Relaxed crystal structures

La3Fe2Sb6 (P21/m), relaxed in r2SCAN:
{"group": "P2_1/m", "cell": {"a": 4.427, "b": 13.347, "c": 10.231, "beta": 90.66}, "sites": [["La", "2e", 0.2324, 0.25, 0.2433], ["La", "4f", 0.2501, 0.5924, 0.2491], ["Fe", "4f", 0.2171, 0.0682, 0.006], ["Sb", "2e", 0.2396, 0.25, 0.8925], ["Sb", "2e", 0.7454, 0.25, 0.4943], ["Sb", "4f", 0.2461, 0.0831, 0.4969], ["Sb", "4f", 0.2726, 0.5836, 0.8554]]}

BaFeSb2 (I4/mmm), relaxed in r2SCAN:
{"group": "I4/mmm", "cell": {"a": 4.417, "c": 24.282}, "sites": [["Ba", "4e", 0, 0, 0.1157], ["Fe", "4d", 0, 0.5, 0.25], ["Sb", "4c", 0, 0.5, 0], ["Sb", "4e", 0, 0, 0.3112]]}

La3Fe2Sb6 (Cmme), relaxed in r2SCAN:
{"group": "Cmme", "cell": {"a": 6.189, "b": 18.765, "c": 10.383}, "sites": [["La", "8m", 0, 0.0799, 0.759], ["La", "4g", 0, 0.25, 0.2649], ["Fe", "8j", 0.25, 0.1813, 0], ["Sb", "8m", 0, 0.0864, 0.1198], ["Sb", "4g", 0, 0.25, 0.829], ["Sb", "4b", 0.25, 0, 0.5], ["Sb", "8k", 0.25, 0.1619, 0.5]]}

La3Fe2Sb6 (P2/c), relaxed in r2SCAN:
{"group": "P2/c", "cell": {"a": 8.811, "b": 10.37, "c": 13.947, "beta": 108.48}, "sites": [["Fe", "4g", 0.0686, -0.0009, 0.3881], ["Fe", "4g", 0.2142, 0.0005, 0.2479], ["Sb", "2e", 0, 0.1849, 0.25], ["Sb", "2f", 0.5, 0.1177, 0.25], ["Sb", "4g", 0.1666, 0.1247, 0.5757], ["Sb", "4g", 0.6675, 0.1292, 0.585], ["La", "2e", 0, 0.7339, 0.25], ["La", "2f", 0.5, 0.7627, 0.25], ["La", "4g", 0.1754, 0.7506, 0.5806], ["La", "4g", 0.6555, 0.7519, 0.5816], ["Sb", "4g", 0.084, 0.4955, 0.4195], ["Sb", "4g", 0.2554, 0.4991, 0.2492], ["Sb", "4g", 0.4169, 0.4957, 0.5852]]}

Pr3Fe2Sb6 (P2/c), relaxed in r2SCAN:
{"group": "P2/c", "cell": {"a": 8.749, "b": 10.207, "c": 13.845, "beta": 108.44}, "sites": [["Fe", "4g", 0.0675, 0.9996, 0.3868], ["Fe", "4g", 0.213, 0.0009, 0.2479], ["Sb", "2e", 0, 0.1893, 0.25], ["Sb", "2f", 0.5, 0.1174, 0.25], ["Sb", "4g", 0.1678, 0.1261, 0.5754], ["Sb", "4g", 0.6647, 0.129, 0.5836], ["Pr", "2e", 0, 0.7354, 0.25], ["Pr", "2f", 0.5, 0.763, 0.25], ["Pr", "4g", 0.1753, 0.751, 0.5802], ["Pr", "4g", 0.6552, 0.7522, 0.5817], ["Sb", "4g", 0.0844, 0.4965, 0.4191], ["Sb", "4g", 0.2552, 0.4998, 0.2495], ["Sb", "4g", 0.4171, 0.4958, 0.5847]]}

CaFeSb2 (P4/nmm), relaxed in r2SCAN:
{"group": "P4/nmm", "origin": 2, "cell": {"a": 4.296, "c": 10.685}, "sites": [["Ca", "2c", 0.25, 0.25, 0.2359], ["Fe", "2b", 0.75, 0.25, 0.5], ["Sb", "2a", 0.75, 0.25, 0], ["Sb", "2c", 0.25, 0.25, 0.6441]]}

Zr3FeSb3 (Cmc21), relaxed in r2SCAN:
{"group": "Cmc2_1", "cell": {"a": 3.968, "b": 10.679, "c": 14.254}, "sites": [["Zr", "4a", 0, 0.4223, 0.11], ["Zr", "4a", 0, 0.4429, 0.3916], ["Zr", "4a", 0, 0.1398, 0.2439], ["Fe", "4a", 0, 0.7258, 0.107], ["Sb", "4a", 0, 0.1134, 0.0398], ["Sb", "4a", 0, 0.1521, 0.4464], ["Sb", "4a", 0, 0.855, 0.2584]]}

Ac3Fe2Sb6 (P2/c), relaxed in r2SCAN:
{"group": "P2/c", "cell": {"a": 8.998, "b": 10.722, "c": 14.242, "beta": 108.59}, "sites": [["Fe", "4g", 0.0679, 0.9983, 0.3872], ["Fe", "4g", 0.2132, 0, 0.2469], ["Sb", "2e", 0, 0.1768, 0.25], ["Sb", "2f", 0.5, 0.1146, 0.25], ["Sb", "4g", 0.1641, 0.1187, 0.5757], ["Sb", "4g", 0.6709, 0.1231, 0.587], ["Ac", "2e", 0, 0.7312, 0.25], ["Ac", "2f", 0.5, 0.7646, 0.25], ["Ac", "4g", 0.1761, 0.7519, 0.5803], ["Ac", "4g", 0.6545, 0.7522, 0.5806], ["Sb", "4g", 0.0824, 0.494, 0.4217], ["Sb", "4g", 0.2584, 0.4982, 0.2478], ["Sb", "4g", 0.4159, 0.4953, 0.5873]]}

AcSb2 (P4/nmm), no spin, relaxed in r2SCAN:
{"group": "P4/nmm", "origin": 2, "cell": {"a": 4.511, "c": 10.004}, "sites": [["Ac", "2c", 0.25, 0.25, 0.2767], ["Sb", "2a", 0.75, 0.25, 0], ["Sb", "2c", 0.25, 0.25, 0.6163]]}

LaSb2 (P4/nmm), no spin, relaxed in r2SCAN:
{"group": "P4/nmm", "origin": 2, "cell": {"a": 4.478, "c": 9.297}, "sites": [["La", "2c", 0.25, 0.25, 0.2836], ["Sb", "2a", 0.75, 0.25, 0], ["Sb", "2c", 0.25, 0.25, 0.6412]]}
